Relaxed structures from a DFT study of As substituting for Si at the coincidence interface of C54 TiSi2(001) with Ti-terminated TiN(111)

They can include metastable forms and reference structures, such as a clean host or a free molecule. Learned potentials proposed many of the starting structures, and made any amorphous part.

A slab (N57Si84Ti118, net moment 10.5 μB), relaxed in r2SCAN with the first 59 atoms held:
259
Lattice="11.873 4.1324 0 2.3153 12.3972 0 0 0 33.44" pbc="T T F"
N 5.993 2.881 12.629
N 10.833 10.036 12.637
N 9.554 12.662 12.638
N 11.152 15.067 12.637
N 1.489 0.721 12.671
N 3.136 3.07 12.661
N 10.489 5.062 12.72
N 7.623 5.269 12.656
N 4.684 5.479 12.679
N 1.853 5.725 12.714
N 12.097 7.457 12.729
N 9.222 7.666 12.7
N 6.315 7.886 12.724
N 3.45 8.088 12.681
N 7.937 10.29 12.687
N 5.061 10.464 12.736
N 2.166 10.709 12.698
N 12.441 12.46 12.67
N 6.671 12.865 12.661
Ti 6.109 4.567 13.722
Ti 10.93 11.698 13.731
Ti 4.564 2.109 13.843
Ti 7.717 6.919 13.849
Ti 9.324 9.356 13.83
Ti 5.141 12.143 13.834
Ti 1.655 2.391 13.873
Ti 8.968 4.285 13.901
Ti 3.227 4.673 13.916
Ti 4.81 7.104 13.888
Ti 1.941 7.447 13.91
Ti 12.232 9.164 13.885
Ti 3.497 9.743 13.884
Ti 8.077 11.992 13.892
Ti 2.341 12.381 13.874
Ti 12.467 14.15 13.855
Ti 9.672 14.332 13.866
Ti 10.572 6.721 13.986
Ti 6.492 9.552 13.988
Si 6.182 6.657 16.047
Si 10.833 9.557 16.049
Si 13.532 13.508 16.039
Si 8.488 13.602 16.032
Si 1.203 1.204 16.094
Si 3.486 2.709 16.054
Si 8.522 5.519 16.061
Si 8.543 10.79 16.062
Si 3.856 11.013 16.078
Si 10.798 15.091 16.07
Ti 6.071 3.892 16.218
Si 3.765 5.577 16.19
Si 1.316 6.602 16.196
Ti 10.915 12.4 16.217
Ti 1.279 3.96 16.28
Ti 10.782 3.991 16.3
Ti 3.899 8.213 16.301
Ti 8.494 8.15 16.286
Ti 6.212 12.269 16.264
Si 6.184 9.599 16.443
Si 10.831 6.714 16.457
Ti 4.488 2.155 6.504
Ti 1.608 2.373 6.511
Ti 8.991 4.333 6.507
Ti 6.106 4.551 6.503
Ti 3.222 4.767 6.507
Ti 10.603 6.722 6.513
Ti 7.722 6.941 6.51
Ti 4.84 7.161 6.512
Ti 1.958 7.377 6.51
Ti 12.215 9.114 6.511
Ti 9.335 9.328 6.511
Ti 6.455 9.548 6.514
Ti 3.575 9.77 6.515
Ti 10.95 11.723 6.502
Ti 8.069 11.939 6.505
Ti 5.189 12.158 6.512
Ti 2.312 12.38 6.511
Ti 12.569 14.12 6.505
Ti 9.687 14.336 6.499
N 2.988 1.429 7.669
N 7.487 3.607 7.662
N 4.602 3.824 7.663
N 1.723 4.041 7.671
N 11.983 5.781 7.675
N 9.105 5.998 7.674
N 6.219 6.217 7.67
N 3.337 6.436 7.67
N 10.717 8.386 7.674
N 7.835 8.604 7.674
N 4.955 8.823 7.676
N 2.077 9.044 7.673
N 12.332 10.782 7.669
N 9.449 10.995 7.667
N 6.569 11.213 7.671
N 3.691 11.435 7.677
N 11.066 13.393 7.661
N 8.183 13.608 7.662
N 12.685 15.787 7.67
Ti 1.488 0.704 8.904
Ti 5.984 2.88 8.884
Ti 3.102 3.097 8.897
Ti 10.485 5.057 8.91
Ti 7.602 5.276 8.893
Ti 4.717 5.49 8.892
Ti 1.841 5.707 8.904
Ti 12.099 7.447 8.909
Ti 9.216 7.665 8.908
Ti 6.334 7.882 8.91
Ti 3.455 8.1 8.91
Ti 10.832 10.054 8.895
Ti 7.947 10.27 8.903
Ti 5.069 10.488 8.909
Ti 2.19 10.711 8.903
Ti 12.447 12.45 8.89
Ti 9.564 12.664 8.885
Ti 6.682 12.879 8.895
Ti 11.183 15.062 8.893
N 4.486 2.15 10.164
N 1.604 2.374 10.188
N 8.989 4.336 10.173
N 6.1 4.553 10.16
N 3.214 4.766 10.177
N 10.604 6.72 10.19
N 7.723 6.94 10.186
N 4.831 7.16 10.185
N 1.955 7.378 10.178
N 12.216 9.111 10.184
N 9.33 9.321 10.183
N 6.448 9.542 10.195
N 3.571 9.765 10.191
N 10.947 11.72 10.165
N 8.058 11.936 10.171
N 5.184 12.152 10.183
N 12.565 14.125 10.173
N 9.678 14.332 10.156
N 14.18 16.515 10.19
Ti 7.493 3.609 11.426
Ti 4.593 3.827 11.432
Ti 6.208 6.224 11.443
Ti 12.336 10.777 11.444
Ti 9.438 10.984 11.431
Ti 11.062 13.397 11.428
Ti 8.186 13.605 11.437
Ti 2.983 1.427 11.451
Ti 1.724 4.044 11.482
Ti 11.985 5.788 11.489
Ti 9.107 5.997 11.475
Ti 3.337 6.426 11.472
Ti 10.722 8.378 11.472
Ti 7.82 8.6 11.484
Ti 4.952 8.828 11.498
Ti 2.057 9.044 11.457
Ti 6.563 11.204 11.478
Ti 3.681 11.436 11.461
Ti 12.684 15.79 11.474
Ti 4.928 1.938 18.236
Ti 12.067 14.342 18.239
Si 7.365 3.339 18.291
Si 2.588 3.352 18.336
Si 4.875 4.688 18.306
Ti 7.313 6.075 18.317
Si 2.54 8.798 18.342
Ti 9.695 10.211 18.314
Si 2.578 11.587 18.33
Si 12.122 11.606 18.309
Si 9.618 12.947 18.291
Si 4.853 12.959 18.305
Si 9.639 4.721 18.381
Ti 2.561 6.076 18.389
Ti 12.088 6.053 18.426
Si 4.997 7.462 18.402
Si 9.685 7.473 18.427
Si 7.317 8.818 18.421
Si 12.012 8.817 18.393
Ti 4.903 10.23 18.411
Si 7.358 11.561 18.363
Si 4.989 3.318 20.431
Si 7.239 12.957 20.449
Si 12.001 12.967 20.448
Ti 9.658 14.337 20.445
Si 0.164 0.518 20.517
Ti 2.577 1.938 20.477
Si 2.535 4.678 20.491
Si 7.276 4.661 20.455
Ti 4.93 6.055 20.49
Ti 9.692 6.064 20.522
Si 7.334 7.448 20.5
Si 2.591 7.471 20.5
Si 12.089 7.478 20.506
Si 4.902 8.81 20.511
Si 9.659 8.841 20.507
Ti 2.55 10.203 20.492
Ti 7.302 10.221 20.52
Ti 12.057 10.236 20.49
Si 4.959 11.63 20.515
Si 9.725 11.624 20.465
Si 12.065 15.717 20.455
Si 1.357 2.614 22.595
Si 6.106 2.607 22.558
Ti 3.768 4.001 22.601
Ti 8.511 4.002 22.595
Si 1.41 5.4 22.587
Si 6.169 5.392 22.58
Si 10.927 5.39 22.642
Si 3.719 6.764 22.628
Si 8.474 6.76 22.609
Ti 6.131 8.147 22.625
Ti 10.876 8.146 22.628
Si 3.772 9.524 22.628
Si 8.53 9.54 22.609
Si 6.059 10.89 22.646
Si 10.827 10.9 22.631
Ti 3.714 12.267 22.636
Ti 8.471 12.275 22.596
Ti 13.229 12.285 22.606
Si 6.122 13.649 22.625
Si 10.88 13.661 22.608
Si 13.174 15.024 22.607
Si 1.364 1.293 24.739
Si 3.691 2.632 24.75
Ti 1.382 4.012 24.714
Ti 6.117 3.994 24.7
Si 8.521 5.418 24.727
Si 1.397 6.733 24.721
Si 6.121 6.718 24.731
Ti 8.519 8.153 24.733
Si 8.505 10.879 24.732
Si 8.445 13.68 24.713
Si 13.239 13.667 24.735
Si 10.762 15.037 24.743
Ti 10.879 3.994 24.806
Si 3.815 5.39 24.751
Si 10.82 6.754 24.774
Ti 3.759 8.149 24.813
Si 6.186 9.511 24.774
Si 10.943 9.523 24.768
Si 3.71 10.877 24.758
Ti 6.085 12.27 24.837
Ti 10.863 12.285 24.826
Si 9.525 4.701 26.844
Si 5.12 7.428 26.849
Ti 11.966 14.336 26.828
Ti 4.869 1.924 26.858
Si 2.512 3.395 26.919
Si 7.264 3.362 26.908
Si 4.979 4.622 26.892
Ti 2.647 6.092 26.874
Ti 7.325 6.072 26.908
Ti 11.997 6.066 26.899
Si 9.674 7.528 26.911
Si 7.357 8.791 26.93
Si 12.139 8.763 26.929
Si 2.365 8.905 26.888
Ti 4.968 10.202 26.853
Ti 9.765 10.236 26.869
Si 2.69 11.513 26.901
Si 7.485 11.469 26.873
Si 12.247 11.455 26.864
Si 4.702 13.088 26.872
Si 9.456 13.089 26.858

A slab (AsN57Si83Ti118, net moment 9.6 μB), relaxed in r2SCAN with the first 59 atoms held:
259
Lattice="11.873 4.1324 0 2.3153 12.3972 0 0 0 33.44" pbc="T T F"
N 5.993 2.881 12.629
N 10.833 10.036 12.637
N 9.554 12.662 12.638
N 11.152 15.067 12.637
N 1.489 0.721 12.671
N 3.136 3.07 12.661
N 10.489 5.062 12.72
N 7.623 5.269 12.656
N 4.684 5.479 12.679
N 1.853 5.725 12.714
N 12.097 7.457 12.729
N 9.222 7.666 12.7
N 6.315 7.886 12.724
N 3.45 8.088 12.681
N 7.937 10.29 12.687
N 5.061 10.464 12.736
N 2.166 10.709 12.698
N 12.441 12.46 12.67
N 6.671 12.865 12.661
Ti 6.109 4.567 13.722
Ti 10.93 11.698 13.731
Ti 4.564 2.109 13.843
Ti 7.717 6.919 13.849
Ti 9.324 9.356 13.83
Ti 5.141 12.143 13.834
Ti 1.655 2.391 13.873
Ti 8.968 4.285 13.901
Ti 3.227 4.673 13.916
Ti 4.81 7.104 13.888
Ti 1.941 7.447 13.91
Ti 12.232 9.164 13.885
Ti 3.497 9.743 13.884
Ti 8.077 11.992 13.892
Ti 2.341 12.381 13.874
Ti 12.467 14.15 13.855
Ti 9.672 14.332 13.866
Ti 10.572 6.721 13.986
Ti 6.492 9.552 13.988
Si 6.182 6.657 16.047
Si 10.833 9.557 16.049
Si 13.532 13.508 16.039
Si 8.488 13.602 16.032
Si 1.203 1.204 16.094
Si 3.486 2.709 16.054
Si 8.522 5.519 16.061
Si 8.543 10.79 16.062
Si 3.856 11.013 16.078
Si 10.798 15.091 16.07
Ti 6.071 3.892 16.218
Si 3.765 5.577 16.19
Si 1.316 6.602 16.196
Ti 10.915 12.4 16.217
Ti 1.279 3.96 16.28
Ti 10.782 3.991 16.3
Ti 3.899 8.213 16.301
Ti 8.494 8.15 16.286
Ti 6.212 12.269 16.264
Si 6.184 9.599 16.443
Si 10.831 6.714 16.457
Ti 4.488 2.155 6.504
Ti 1.608 2.373 6.51
Ti 8.99 4.333 6.507
Ti 6.106 4.551 6.503
Ti 3.222 4.767 6.507
Ti 10.603 6.722 6.513
Ti 7.722 6.941 6.51
Ti 4.84 7.161 6.512
Ti 1.958 7.377 6.51
Ti 12.215 9.114 6.511
Ti 9.335 9.328 6.511
Ti 6.455 9.549 6.514
Ti 3.575 9.77 6.515
Ti 10.95 11.723 6.502
Ti 8.069 11.939 6.505
Ti 5.189 12.158 6.512
Ti 2.312 12.38 6.511
Ti 12.569 14.12 6.505
Ti 9.687 14.336 6.499
N 2.988 1.429 7.669
N 7.487 3.607 7.662
N 4.602 3.824 7.663
N 1.723 4.041 7.671
N 11.983 5.781 7.675
N 9.105 5.998 7.674
N 6.219 6.217 7.67
N 3.337 6.436 7.67
N 10.717 8.386 7.674
N 7.835 8.604 7.674
N 4.955 8.823 7.676
N 2.077 9.044 7.672
N 12.332 10.782 7.669
N 9.449 10.995 7.666
N 6.569 11.213 7.671
N 3.691 11.435 7.677
N 11.066 13.393 7.661
N 8.183 13.608 7.662
N 12.685 15.787 7.67
Ti 1.488 0.704 8.904
Ti 5.984 2.88 8.884
Ti 3.102 3.097 8.897
Ti 10.485 5.057 8.91
Ti 7.602 5.276 8.893
Ti 4.717 5.49 8.892
Ti 1.841 5.707 8.904
Ti 12.099 7.447 8.909
Ti 9.216 7.665 8.908
Ti 6.334 7.882 8.91
Ti 3.455 8.1 8.91
Ti 10.832 10.054 8.895
Ti 7.947 10.27 8.903
Ti 5.069 10.488 8.909
Ti 2.19 10.711 8.903
Ti 12.447 12.45 8.89
Ti 9.564 12.664 8.885
Ti 6.682 12.879 8.895
Ti 11.183 15.062 8.893
N 4.486 2.15 10.164
N 1.604 2.374 10.187
N 8.989 4.336 10.173
N 6.1 4.553 10.16
N 3.214 4.766 10.177
N 10.604 6.72 10.19
N 7.723 6.94 10.186
N 4.831 7.161 10.185
N 1.955 7.378 10.178
N 12.216 9.111 10.184
N 9.33 9.321 10.183
N 6.448 9.542 10.195
N 3.571 9.765 10.191
N 10.947 11.72 10.165
N 8.058 11.936 10.171
N 5.184 12.152 10.183
N 12.565 14.125 10.172
N 9.678 14.332 10.156
N 14.18 16.515 10.19
Ti 7.493 3.609 11.426
Ti 4.593 3.827 11.432
Ti 6.208 6.224 11.443
Ti 12.336 10.777 11.444
Ti 9.438 10.984 11.431
Ti 11.062 13.397 11.428
Ti 8.186 13.605 11.437
Ti 2.983 1.428 11.451
Ti 1.724 4.044 11.482
Ti 11.985 5.787 11.489
Ti 9.107 5.997 11.475
Ti 3.337 6.426 11.472
Ti 10.722 8.378 11.472
Ti 7.82 8.6 11.484
Ti 4.952 8.828 11.498
Ti 2.057 9.044 11.457
Ti 6.563 11.204 11.478
Ti 3.681 11.436 11.461
Ti 12.684 15.79 11.473
Ti 4.929 1.938 18.237
Ti 12.068 14.346 18.241
Si 7.368 3.344 18.296
Si 2.589 3.35 18.334
Si 4.873 4.685 18.304
Ti 7.311 6.076 18.325
Si 2.541 8.799 18.334
Ti 9.694 10.208 18.316
Si 2.58 11.59 18.326
Si 12.118 11.604 18.307
Si 9.619 12.945 18.293
Si 4.854 12.957 18.303
Si 9.639 4.725 18.391
Ti 2.559 6.074 18.382
Ti 12.091 6.053 18.422
Si 4.996 7.46 18.399
Si 9.687 7.471 18.434
Si 7.312 8.815 18.431
Si 12.011 8.814 18.392
Ti 4.902 10.229 18.405
Si 7.357 11.555 18.368
Si 4.994 3.318 20.434
Si 11.997 12.968 20.439
Ti 9.65 14.34 20.448
Si 0.163 0.519 20.509
Ti 2.577 1.935 20.472
Si 2.538 4.676 20.481
Si 7.272 4.662 20.479
Ti 4.945 6.05 20.485
Ti 9.683 6.071 20.542
Si 7.348 7.449 20.526
Si 2.589 7.469 20.479
Si 12.087 7.472 20.504
Si 4.912 8.809 20.499
Si 9.65 8.839 20.519
Ti 2.542 10.209 20.478
Ti 7.312 10.218 20.54
Ti 12.055 10.232 20.485
Si 4.962 11.625 20.505
Si 9.723 11.622 20.463
Si 7.24 12.961 20.451
Si 12.056 15.723 20.465
Si 1.359 2.605 22.59
Si 6.108 2.625 22.584
Ti 3.76 3.997 22.592
Ti 8.52 4.023 22.623
Si 1.403 5.39 22.581
Si 6.176 5.408 22.623
Si 10.924 5.381 22.646
Si 3.724 6.753 22.573
Ti 6.113 8.14 22.635
Ti 10.881 8.148 22.622
Si 3.766 9.54 22.581
Si 6.069 10.906 22.647
Si 10.822 10.892 22.619
Ti 3.72 12.273 22.623
Ti 8.468 12.268 22.59
Ti 13.241 12.29 22.585
Si 6.126 13.654 22.616
Si 10.877 13.662 22.588
Si 13.179 15.019 22.615
Si 8.468 6.769 22.684
Si 8.529 9.503 22.678
Si 1.342 1.278 24.739
Si 3.695 2.646 24.734
Ti 1.368 4.002 24.707
Si 3.761 5.411 24.706
Si 1.387 6.743 24.695
Si 10.845 6.717 24.701
Ti 3.75 8.147 24.685
Si 3.717 10.872 24.729
Si 8.502 10.894 24.744
Si 13.293 13.639 24.739
Si 8.474 13.66 24.71
Si 10.798 14.99 24.718
Ti 6.123 3.997 24.776
Ti 10.862 3.974 24.821
Si 8.521 5.415 24.817
Si 6.074 6.766 24.781
Si 6.174 9.525 24.762
Si 10.946 9.557 24.756
Ti 6.077 12.293 24.844
Ti 10.875 12.294 24.772
Ti 8.556 8.131 24.917
Ti 4.89 1.93 26.817
Si 4.782 4.687 26.822
Ti 11.902 6.114 26.841
Si 12.155 8.918 26.844
Si 12.24 11.54 26.807
Ti 12.045 14.276 26.822
Si 7.467 3.186 26.864
Si 2.59 3.359 26.884
Si 9.472 4.707 26.936
Ti 7.152 5.961 26.9
Ti 2.6 6.101 26.88
Si 4.844 7.553 26.905
Si 2.602 8.797 26.882
Si 7.1 8.773 26.907
Ti 4.957 10.266 26.86
Ti 9.759 10.274 26.865
Si 2.675 11.482 26.856
Si 7.468 11.469 26.872
Si 9.472 13.047 26.852
Si 4.641 13.131 26.9
As 10.247 7.932 27.815

A slab (AsN57Si83Ti118, net moment 9.9 μB), relaxed in r2SCAN with the first 59 atoms held:
259
Lattice="11.873 4.1324 0 2.3153 12.3972 0 0 0 33.44" pbc="T T F"
N 5.993 2.881 12.629
N 10.833 10.036 12.637
N 9.554 12.662 12.638
N 11.152 15.067 12.637
N 1.489 0.721 12.671
N 3.136 3.07 12.661
N 10.489 5.062 12.72
N 7.623 5.269 12.656
N 4.684 5.479 12.679
N 1.853 5.725 12.714
N 12.097 7.457 12.729
N 9.222 7.666 12.7
N 6.315 7.886 12.724
N 3.45 8.088 12.681
N 7.937 10.29 12.687
N 5.061 10.464 12.736
N 2.166 10.709 12.698
N 12.441 12.46 12.67
N 6.671 12.865 12.661
Ti 6.109 4.567 13.722
Ti 10.93 11.698 13.731
Ti 4.564 2.109 13.843
Ti 7.717 6.919 13.849
Ti 9.324 9.356 13.83
Ti 5.141 12.143 13.834
Ti 1.655 2.391 13.873
Ti 8.968 4.285 13.901
Ti 3.227 4.673 13.916
Ti 4.81 7.104 13.888
Ti 1.941 7.447 13.91
Ti 12.232 9.164 13.885
Ti 3.497 9.743 13.884
Ti 8.077 11.992 13.892
Ti 2.341 12.381 13.874
Ti 12.467 14.15 13.855
Ti 9.672 14.332 13.866
Ti 10.572 6.721 13.986
Ti 6.492 9.552 13.988
Si 6.182 6.657 16.047
Si 10.833 9.557 16.049
Si 13.532 13.508 16.039
Si 8.488 13.602 16.032
Si 1.203 1.204 16.094
Si 3.486 2.709 16.054
Si 8.522 5.519 16.061
Si 8.543 10.79 16.062
Si 3.856 11.013 16.078
Si 10.798 15.091 16.07
Ti 6.071 3.892 16.218
Si 3.765 5.577 16.19
Si 1.316 6.602 16.196
Ti 10.915 12.4 16.217
Ti 1.279 3.96 16.28
Ti 10.782 3.991 16.3
Ti 3.899 8.213 16.301
Ti 8.494 8.15 16.286
Ti 6.212 12.269 16.264
Si 6.184 9.599 16.443
Si 10.831 6.714 16.457
Ti 4.488 2.155 6.504
Ti 1.608 2.373 6.511
Ti 8.991 4.333 6.507
Ti 6.106 4.551 6.503
Ti 3.222 4.767 6.507
Ti 10.603 6.722 6.513
Ti 7.722 6.941 6.51
Ti 4.84 7.161 6.512
Ti 1.958 7.377 6.51
Ti 12.215 9.114 6.511
Ti 9.335 9.328 6.511
Ti 6.455 9.548 6.514
Ti 3.575 9.77 6.515
Ti 10.95 11.723 6.502
Ti 8.069 11.939 6.505
Ti 5.189 12.158 6.512
Ti 2.312 12.38 6.511
Ti 12.569 14.12 6.505
Ti 9.687 14.336 6.499
N 2.988 1.429 7.669
N 7.487 3.607 7.662
N 4.602 3.824 7.663
N 1.723 4.041 7.671
N 11.983 5.781 7.675
N 9.105 5.998 7.674
N 6.219 6.217 7.67
N 3.337 6.436 7.67
N 10.717 8.386 7.674
N 7.835 8.604 7.674
N 4.955 8.823 7.676
N 2.077 9.044 7.673
N 12.332 10.782 7.669
N 9.449 10.995 7.667
N 6.569 11.213 7.671
N 3.691 11.435 7.677
N 11.066 13.393 7.661
N 8.183 13.608 7.662
N 12.685 15.787 7.67
Ti 1.488 0.704 8.904
Ti 5.984 2.88 8.884
Ti 3.102 3.097 8.897
Ti 10.485 5.057 8.91
Ti 7.602 5.276 8.893
Ti 4.717 5.49 8.892
Ti 1.841 5.707 8.904
Ti 12.099 7.447 8.909
Ti 9.216 7.665 8.908
Ti 6.334 7.882 8.91
Ti 3.455 8.1 8.91
Ti 10.832 10.054 8.895
Ti 7.947 10.27 8.903
Ti 5.069 10.488 8.909
Ti 2.19 10.711 8.903
Ti 12.447 12.45 8.89
Ti 9.564 12.664 8.885
Ti 6.682 12.879 8.895
Ti 11.183 15.062 8.893
N 4.486 2.15 10.164
N 1.604 2.374 10.187
N 8.989 4.336 10.173
N 6.1 4.553 10.16
N 3.214 4.766 10.177
N 10.604 6.72 10.19
N 7.723 6.94 10.186
N 4.831 7.161 10.185
N 1.955 7.378 10.178
N 12.216 9.111 10.184
N 9.33 9.321 10.183
N 6.448 9.542 10.194
N 3.571 9.765 10.191
N 10.947 11.72 10.165
N 8.058 11.936 10.171
N 5.184 12.152 10.183
N 12.565 14.125 10.173
N 9.678 14.332 10.156
N 14.18 16.515 10.19
Ti 7.493 3.609 11.426
Ti 4.593 3.826 11.432
Ti 6.208 6.224 11.443
Ti 12.337 10.777 11.444
Ti 9.438 10.984 11.431
Ti 11.062 13.397 11.428
Ti 8.186 13.605 11.437
Ti 2.983 1.427 11.451
Ti 1.724 4.044 11.482
Ti 11.985 5.788 11.489
Ti 9.107 5.997 11.475
Ti 3.337 6.426 11.472
Ti 10.722 8.378 11.472
Ti 7.82 8.6 11.484
Ti 4.952 8.828 11.498
Ti 2.057 9.044 11.458
Ti 6.563 11.204 11.478
Ti 3.681 11.435 11.461
Ti 12.684 15.79 11.473
Ti 4.93 1.939 18.24
Ti 12.071 14.344 18.229
Si 2.59 3.346 18.344
Si 7.367 3.342 18.291
Si 4.871 4.682 18.314
Ti 7.31 6.076 18.32
Si 2.54 8.795 18.338
Ti 9.694 10.209 18.308
Si 2.581 11.588 18.326
Si 12.117 11.601 18.301
Si 4.854 12.96 18.315
Si 9.621 12.951 18.288
Si 9.639 4.724 18.378
Ti 2.557 6.07 18.389
Ti 12.09 6.051 18.423
Si 4.993 7.46 18.412
Si 9.682 7.472 18.426
Si 7.315 8.816 18.423
Si 12.008 8.808 18.39
Ti 4.904 10.229 18.416
Si 7.356 11.562 18.364
Si 9.715 11.623 20.447
Si 12.009 12.968 20.42
Ti 9.645 14.344 20.443
Si 12.066 15.716 20.44
Si 0.169 0.518 20.516
Ti 2.576 1.94 20.503
Si 4.992 3.314 20.451
Si 2.534 4.677 20.504
Si 7.266 4.663 20.463
Ti 4.933 6.048 20.503
Ti 9.688 6.064 20.52
Si 2.597 7.469 20.49
Si 7.325 7.451 20.51
Si 12.098 7.471 20.511
Si 4.905 8.808 20.522
Si 9.654 8.842 20.497
Ti 2.555 10.202 20.482
Ti 7.3 10.222 20.52
Ti 12.068 10.227 20.475
Si 4.967 11.629 20.524
Si 7.234 12.96 20.456
Si 10.882 13.664 22.541
Si 1.355 2.627 22.643
Si 6.104 2.603 22.622
Ti 3.763 3.997 22.611
Ti 8.522 4.003 22.579
Si 1.401 5.388 22.62
Si 6.166 5.372 22.62
Si 10.938 5.399 22.623
Si 8.468 6.749 22.609
Si 3.708 6.767 22.613
Ti 10.861 8.137 22.611
Si 3.772 9.537 22.634
Si 8.515 9.545 22.624
Si 10.831 10.885 22.56
Ti 3.721 12.275 22.641
Ti 8.483 12.289 22.593
Ti 13.22 12.278 22.579
Si 13.192 15.034 22.588
Ti 6.134 8.149 22.654
Si 6.068 10.889 22.675
Si 6.133 13.638 22.651
Si 3.722 5.413 24.722
Si 8.519 5.385 24.718
Si 1.296 6.781 24.724
Si 10.812 6.763 24.748
Ti 8.498 8.111 24.732
Si 10.833 9.572 24.706
Si 8.461 10.873 24.701
Ti 10.861 12.282 24.671
Si 13.262 13.66 24.696
Si 10.854 14.996 24.677
Si 1.421 1.259 24.771
Si 3.746 2.621 24.759
Ti 1.341 4.021 24.826
Ti 6.119 3.999 24.804
Ti 10.918 4.008 24.774
Si 6.074 6.716 24.756
Ti 3.743 8.137 24.791
Si 6.198 9.527 24.831
Si 3.741 10.877 24.769
Si 8.547 13.622 24.813
Ti 6.113 12.271 24.891
Si 7.497 3.117 26.8
Si 9.561 4.708 26.818
Ti 2.46 6.097 26.837
Ti 12.006 6.112 26.843
Si 2.374 8.835 26.824
Ti 9.568 10.218 26.832
Ti 12.082 14.368 26.837
Ti 5.019 2.003 26.866
Si 2.728 3.299 26.88
Si 4.725 4.875 26.869
Ti 7.265 5.937 26.865
Si 9.661 7.385 26.92
Si 5.142 7.484 26.907
Si 11.793 8.929 26.851
Ti 4.952 10.17 26.889
Si 2.639 11.489 26.884
Si 12.017 11.629 26.855
Si 9.815 12.871 26.968
Si 4.62 13.089 27.008
Si 7.489 8.549 27.1
As 6.624 12.027 27.587
